Relaxed structures from a DFT study of Zr on La's site in La2O3 (P-3m1)

They can include metastable forms, forms that only their symmetry keeps from distorting, and reference structures, such as a clean host or a free molecule. Many lattices were held, and may come from another functional. Learned potentials proposed many of the starting structures, and made any amorphous part.

A supercell with the defect (47 La, 72 O and 1 Zr atoms, charge +1), relaxed in r2SCAN:
120
Lattice="0 13.6321 0 11.8057 -6.816 0 0 -6.816 -12.254" pbc="T T T"
O 5.926 -10.226 -12.247
O 7.904 -6.86 -12.187
O 9.815 -3.41 -12.247
O 7.836 -0.044 -12.188
O 1.967 -3.234 -12.106
La 7.838 -4.601 -10.765
La 0.07 -4.493 -10.778
La 3.864 -4.495 -10.778
La 11.785 -4.506 -10.763
La 7.901 2.213 -10.765
La 3.955 2.313 -10.762
La 1.968 5.763 -10.795
La 6.018 -8.015 -10.736
La 9.872 -7.929 -10.74
La 9.726 -1.2 -10.735
La 1.969 -1.107 -10.738
La 5.87 -1.113 -10.741
O 5.826 -5.729 -10.18
O 11.782 -2.201 -10.156
O 9.914 1.088 -10.181
O 3.96 4.617 -10.156
O 7.935 -9.143 -10.093
O 9.841 -5.66 -10.089
O 7.807 -2.327 -10.092
O 1.968 1.212 -10.117
O 5.899 1.156 -10.09
O 1.968 -5.652 -10.006
O -0.001 -2.252 -10.047
O 3.937 -2.252 -10.046
O 11.801 -11.35 -8.285
O 5.968 -7.975 -8.314
O 9.844 -7.927 -8.284
O 7.83 -4.59 -8.331
O 3.939 -4.533 -8.285
O 11.793 -4.493 -8.322
O 9.773 -1.159 -8.315
O 1.968 -1.098 -8.27
O 5.897 -1.112 -8.283
O 7.91 2.226 -8.331
O 3.948 2.324 -8.322
O 1.968 5.668 -8.262
La 5.873 -5.695 -7.664
La 11.777 -2.236 -7.67
La 9.867 1.121 -7.664
La 1.969 1.183 -7.68
La 3.964 4.581 -7.67
La 11.804 -9.082 -7.64
La 9.833 -5.659 -7.636
La 3.936 -2.265 -7.64
La 7.817 -2.319 -7.621
La 5.91 1.156 -7.636
La 7.923 4.499 -7.621
La 1.968 7.964 -7.621
O 1.967 -3.391 -6.129
O 5.919 -3.412 -6.136
O 9.778 -3.422 -6.131
O 11.751 -0.026 -6.146
O 0.015 0.057 -6.097
O 3.919 0.057 -6.098
O 1.967 3.324 -6.064
O 5.962 3.394 -6.13
O 9.821 3.404 -6.136
O 3.991 6.79 -6.146
O 7.935 -6.807 -6.049
O 7.805 0.009 -6.049
La 1.969 -1.162 -4.708
La 9.837 -7.922 -4.586
La 7.894 -4.557 -4.587
La 3.955 -4.549 -4.621
La 5.904 -1.105 -4.586
La 9.822 -1.148 -4.604
La 0.061 2.252 -4.616
La 3.873 2.254 -4.617
La 7.846 2.259 -4.588
La 11.785 2.269 -4.621
La 1.968 5.662 -4.621
La 5.92 5.669 -4.603
O 3.938 -2.275 -3.961
O 11.8 -2.299 -3.952
O 3.939 4.517 -3.952
O 11.803 4.541 -3.961
O 1.967 7.945 -3.998
O 9.908 -5.641 -3.88
O 7.841 -2.274 -3.914
O 1.967 1.049 -3.858
O 9.824 1.132 -3.941
O 5.833 1.175 -3.881
O 7.9 4.541 -3.914
O 5.917 7.948 -3.942
O 1.968 -1.045 -2.27
O 9.847 -1.149 -2.164
O 11.8 2.277 -2.175
O 1.969 5.696 -2.201
O 5.894 5.667 -2.163
O 3.94 9.092 -2.176
O 7.92 -4.571 -2.12
O 5.876 -1.103 -2.09
O 0.282 2.193 -2.113
O 3.652 2.192 -2.113
O 7.82 2.245 -2.12
O 9.866 5.713 -2.09
Zr 1.968 0.928 -1.684
La 9.952 -5.635 -1.497
La 3.907 -2.274 -1.53
La 7.877 -2.278 -1.497
La 9.827 1.123 -1.509
La 5.789 1.181 -1.497
La 0.035 4.527 -1.509
La 3.901 4.526 -1.508
La 7.867 4.538 -1.497
La 5.914 7.939 -1.509
La 1.969 7.954 -1.524
La 0.03 11.358 -1.529
O 0.431 0.162 -0.252
O 3.506 0.161 -0.252
O 9.954 -3.439 -0.072
O 5.787 3.377 -0.072
O 1.968 10.306 -0.101
O 0.002 6.819 -0.004
O 3.932 6.819 -0.004
